Relaxed crystal structures

Pb2Tb2O7 (Fd-3m), relaxed in r2SCAN:
{"group": "Fd-3m", "origin": 2, "cell": {"a": 10.683}, "sites": [["Pb", "16c", 0, 0, 0], ["Tb", "16d", 0.5, 0.5, 0.5], ["O", "8b", 0.375, 0.375, 0.375], ["O", "48f", 0.3473, 0.125, 0.125]]}

Yb2Sn2O7 (Fd-3m), relaxed in r2SCAN:
{"group": "Fd-3m", "origin": 2, "cell": {"a": 10.319}, "sites": [["Yb", "16c", 0, 0, 0], ["Sn", "16d", 0.5, 0.5, 0.5], ["O", "8a", 0.125, 0.125, 0.125], ["O", "48f", 0.4104, 0.125, 0.125]]}
